Relaxed point defects in BaCuSiLiTe4 (I-4)

Each is one defect in a periodic cell, named by the atoms that it adds and removes. Nearby atoms may have rearranged, and its site needn't be the most stable one. Unless it was free, the lattice is the bulk crystal's, which may come from another functional.

One interstitial H atom (Ba6Cu6HLi6Si6Te24, charge +1), loosely relaxed in r2SCAN:
49
Lattice="-7.3961 0 9.095 -7.3961 0 -9.095 -3.6981 -11.0942 -4.5475" pbc="T T T"
H -10.588 -8.624 -11.229
Te -9.527 -9.824 -10.415
Te -9.562 -5.091 -7.676
Te -12.651 -9.756 -7.624
Cu -14.812 -11.086 -6.812
Cu -7.379 -11.079 -6.834
Cu -7.442 -3.759 -6.849
Li -11.106 -7.411 -6.709
Te -8.716 -8.975 -5.976
Te -6.05 -5.845 -5.982
Te -8.761 -1.608 -6.025
Te -13.517 -5.866 -5.945
Ba -3.713 -3.69 -4.563
Si -14.847 -7.45 -4.508
Si -7.385 -7.405 -4.538
Ba -11.099 -3.759 -4.55
Si -7.48 -0.103 -4.491
Te -13.251 -8.774 -3.076
Te -5.804 -8.779 -3.107
Te -8.93 -6.093 -3.059
Te -5.832 -1.345 -3.075
Te -16.392 -6.1 -3.012
Cu -3.934 -7.094 -2.582
Li -14.792 -3.703 -2.36
Cu -11.106 -7.419 -2.309
Li -7.469 -3.655 -2.29
Te -9.765 -9.545 -1.461
Te -12.436 -5.291 -1.5
Te -2.395 -2.177 -1.498
Te -5.204 -5.161 -1.433
Te -9.776 -2.125 -1.428
Ba -7.438 -7.427 0.03
Si -11.106 -3.747 -0.027
Si -3.721 -3.711 -0.009
Ba -7.371 -0.025 0.027
Ba -14.727 -7.389 0.053
Te -12.678 -2.434 1.427
Te -12.621 -9.783 1.471
Te -9.544 -5.062 1.45
Te -5.247 -2.399 1.493
Li -10.946 -0.198 1.858
Li -11.089 -7.42 2.276
Cu -7.416 -3.726 2.275
Li -3.755 -0.079 2.37
Te -8.782 -9.005 3.137
Te -8.73 -1.594 3.085
Si -7.396 -0.024 4.531
Te -5.814 -1.363 5.964
Ba -7.437 -0.119 9.033

One interstitial H atom (Ba6Cu6HLi6Si6Te24, charge -1), relaxed in r2SCAN:
49
Lattice="-7.3961 0 9.095 -7.3961 0 -9.095 -3.6981 -11.0942 -4.5475" pbc="T T T"
Te -9.689 -9.554 -10.571
Si -10.993 -11.057 -9.02
Te -9.427 -4.972 -7.624
Cu -14.828 -10.85 -7.545
Te -12.257 -9.599 -7.428
Cu -7.405 -11.066 -6.811
Cu -7.289 -3.628 -6.789
Li -10.913 -7.251 -6.718
Te -13.471 -5.822 -6.062
Te -8.684 -8.908 -5.965
Te -6.005 -5.842 -6.021
Te -8.657 -1.541 -5.919
Si -14.814 -7.428 -4.664
Si -7.327 -7.386 -4.518
Ba -11.112 -3.68 -4.517
Te -13.212 -8.711 -3.203
Te -5.768 -8.746 -3.086
Te -8.904 -6.052 -3.066
Te -5.736 -1.386 -3.096
Cu -11.176 -7.25 -2.386
Li -14.879 -3.715 -2.376
Li -14.753 -11.067 -2.346
Cu -3.676 -7.385 -2.272
Li -7.43 -3.694 -2.186
Li -7.448 -11.081 -1.68
Te -9.777 -1.997 -1.606
Te -9.936 -9.445 -1.511
Te -12.481 -5.174 -1.501
Te -2.361 -2.173 -1.455
Te -5.02 -5.283 -1.383
Si -11.034 -3.617 -0.128
Si -11.153 -11.093 -0.031
H -7.384 -10.438 0.029
Ba -7.308 -7.699 0.003
Ba -14.805 -7.392 -0.039
Si -3.681 -3.699 0.042
Ba -7.316 -0.034 0.031
Ba -0.039 -0.037 0.002
Te -9.436 -5.015 1.251
Te -12.569 -2.328 1.416
Te -12.68 -9.746 1.454
Te -5.193 -2.339 1.543
Li -11.018 -7.389 2.102
Cu -7.403 -3.644 2.194
Te -8.764 -9.005 2.997
Te -8.789 -1.547 3.047
Ba -11.078 -3.738 4.503
Te -8.95 -6.097 5.94
Te -5.994 -1.419 5.987

One interstitial H atom (Ba6Cu6HLi6Si6Te24, atomic moments summing to 0.7 μB), loosely relaxed in r2SCAN:
49
Lattice="-7.3961 0 9.095 -7.3961 0 -9.095 -3.6981 -11.0942 -4.5475" pbc="T T T"
Te -9.727 -9.536 -10.546
Te -9.428 -4.996 -7.648
Cu -14.75 -10.931 -7.506
Te -12.383 -9.681 -7.47
Cu -7.372 -11.073 -6.828
Li -10.977 -7.248 -6.752
Cu -7.306 -3.652 -6.801
Te -13.48 -5.822 -6.064
Te -8.712 -8.943 -5.989
Te -6.023 -5.849 -6.018
Te -8.675 -1.56 -5.938
Si -14.807 -7.417 -4.638
Ba -11.096 -3.736 -4.558
Si -7.362 -7.399 -4.539
Si -7.31 -0.009 -4.504
Te -13.212 -8.725 -3.191
Te -5.802 -8.747 -3.089
Te -8.912 -6.061 -3.066
Te -5.744 -1.372 -3.085
Cu -11.181 -7.261 -2.382
Li -14.845 -3.727 -2.362
Li -14.753 -11.074 -2.296
Cu -3.699 -7.389 -2.284
Li -7.401 -3.713 -2.232
Li -7.412 -11.072 -1.746
Te -9.784 -2.006 -1.585
Te -9.891 -9.432 -1.514
Te -12.488 -5.181 -1.495
Te -2.329 -2.154 -1.469
Te -5.012 -5.27 -1.403
Si -11.078 -3.609 -0.11
Si -11.125 -11.046 -0.035
Ba -7.339 -7.563 -0.002
Ba -14.786 -7.401 -0.033
Si -3.655 -3.695 0.019
Ba -0.036 -0.013 0.014
H -7.457 -10.457 0.106
Ba -7.324 -0.055 0.051
Te -9.442 -4.963 1.26
Te -12.597 -2.314 1.432
Te -12.649 -9.733 1.473
Te -5.161 -2.338 1.524
Li -11.026 -7.358 2.135
Cu -7.37 -3.63 2.191
Te -8.755 -8.979 3.015
Te -8.741 -1.56 3.095
Ba -11.086 -3.739 4.513
Te -8.955 -6.102 5.957
Te -5.87 -1.329 5.959
